Relaxed crystal structures

Li3NiO3 (P42/mnm), relaxed in r2SCAN:
{"group": "P4_2/mnm", "cell": {"a": 8.61, "c": 3.588}, "sites": [["Li", "4f", 0.1665, 0.1665, 0], ["Li", "8i", 0.1374, 0.6035, 0], ["Ni", "4f", 0.3863, 0.3863, 0], ["O", "4g", 0.3989, 0.6011, 0], ["O", "8i", 0.177, 0.3878, 0]]}

NiTiO3 (R3c), relaxed in r2SCAN:
{"group": "R3c", "cell": {"a": 5, "c": 13.838}, "sites": [["Ni", "6a", 0, 0, 0.289], ["Ti", "6a", 0, 0, -0.0056], ["O", "18b", 0.0334, 0.3465, 0.055]]}

Ni2TiO4 (Cmmm), relaxed in r2SCAN:
{"group": "Cmmm", "cell": {"a": 5.859, "b": 8.342, "c": 2.953}, "sites": [["Ni", "4f", 0.25, 0.25, 0.5], ["Ti", "2a", 0, 0, 0], ["O", "4h", 0.2203, 0, 0.5], ["O", "4i", 0, 0.2346, 0]]}

MgNi2O4 (Imma), relaxed in r2SCAN:
{"group": "Imma", "cell": {"a": 5.71, "b": 8.187, "c": 5.901}, "sites": [["Ni", "4a", 0, 0, 0], ["Mg", "4b", 0, 0, 0.5], ["Ni", "4c", 0.25, 0.25, 0.25], ["O", "4e", 0, 0.25, 0.0431], ["O", "4e", 0, 0.25, 0.459], ["O", "8g", 0.25, 0.0219, 0.25]]}

LiNiFeO4 (Imma), relaxed in r2SCAN:
{"group": "Imma", "cell": {"a": 5.612, "b": 8.249, "c": 5.691}, "sites": [["Fe", "4a", 0, 0, 0], ["Li", "4b", 0, 0, 0.5], ["Ni", "4c", 0.25, 0.25, 0.25], ["O", "4e", 0, 0.25, 0.0317], ["O", "4e", 0, 0.25, 0.4647], ["O", "8g", 0.25, 0.0234, 0.25]]}

LiNiO2 (C2/c), relaxed in r2SCAN:
{"group": "C2/c", "cell": {"a": 4.844, "b": 2.911, "c": 9.86, "beta": 107.43}, "sites": [["Ni", "4a", 0, 0, 0], ["Li", "4e", 0, 0.5125, 0.25], ["O", "8f", 0.7475, 0.0394, 0.1123]]}

LiNiO2 (C2/c), relaxed in HSE06:
{"group": "C2/c", "cell": {"a": 4.818, "b": 2.906, "c": 9.877, "beta": 107.13}, "sites": [["Ni", "4a", 0, 0, 0], ["Li", "4e", 0, 0.5104, 0.25], ["O", "8f", 0.7473, 0.0454, 0.1114]]}

Mg3Ni2O6 (C2), relaxed in r2SCAN:
{"group": "C2", "cell": {"a": 10.165, "b": 5.939, "c": 6.967, "beta": 90.95}, "sites": [["Ni", "4c", 0.1645, 0.008, 0.8348], ["Ni", "4c", 0.4178, 0.2494, 0.8302], ["Mg", "4c", 0.1629, 0.4819, 0.8413], ["Mg", "2b", 0, 0.0096, 0.5], ["Mg", "2b", 0, 0.4862, 0.5], ["Mg", "4c", 0.2444, 0.2493, 0.4806], ["O", "2a", 0, 0.9546, 0], ["O", "2a", 0, 0.5443, 0], ["O", "4c", 0.2712, 0.2475, 0.9851], ["O", "4c", 0.335, 0.0271, 0.6695], ["O", "4c", 0.3346, 0.4726, 0.6676], ["O", "4c", 0.0753, 0.7476, 0.6767], ["O", "4c", 0.0921, 0.2485, 0.6565]]}

Mg4Ni3O8 (I4/mmm), relaxed in r2SCAN:
{"group": "I4/mmm", "cell": {"a": 5.864, "c": 8.298}, "sites": [["Ni", "4c", 0, 0.5, 0], ["Ni", "2a", 0, 0, 0], ["Mg", "8f", 0.25, 0.25, 0.25], ["O", "8h", 0.2267, 0.2267, 0], ["O", "4e", 0, 0, 0.2285], ["O", "4d", 0, 0.5, 0.25]]}

Li2MgNi4O8 (C2/m), relaxed in r2SCAN:
{"group": "C2/m", "cell": {"a": 7.833, "b": 8.143, "c": 5.669, "beta": 133.13}, "sites": [["Ni", "4e", 0.25, 0.25, 0], ["Ni", "2a", 0, 0, 0], ["Ni", "2c", 0, 0, 0.5], ["Mg", "2d", 0, 0.5, 0.5], ["Li", "4f", 0.25, 0.25, 0.5], ["O", "4i", 0.2408, 0, 1.0094], ["O", "4i", 0.2141, 0, 0.4504], ["O", "4g", 0, 0.2276, 0], ["O", "4h", 0, 0.2368, 0.5]]}

Ni2O3 (R-3c), relaxed in r2SCAN:
{"group": "R-3c", "cell": {"a": 4.842, "c": 13.156}, "sites": [["Ni", "12c", 0, 0, 0.3478], ["O", "18e", 0.3046, 0, 0.25]]}

NaNiO2 (C2/c), relaxed in HSE06:
{"group": "C2/c", "cell": {"a": 4.934, "b": 3, "c": 10.926, "beta": 106.51}, "sites": [["Ni", "4a", 0, 0, 0], ["Na", "4e", 0, 0.5395, 0.25], ["O", "8f", 0.742, 0.0406, 0.0971]]}
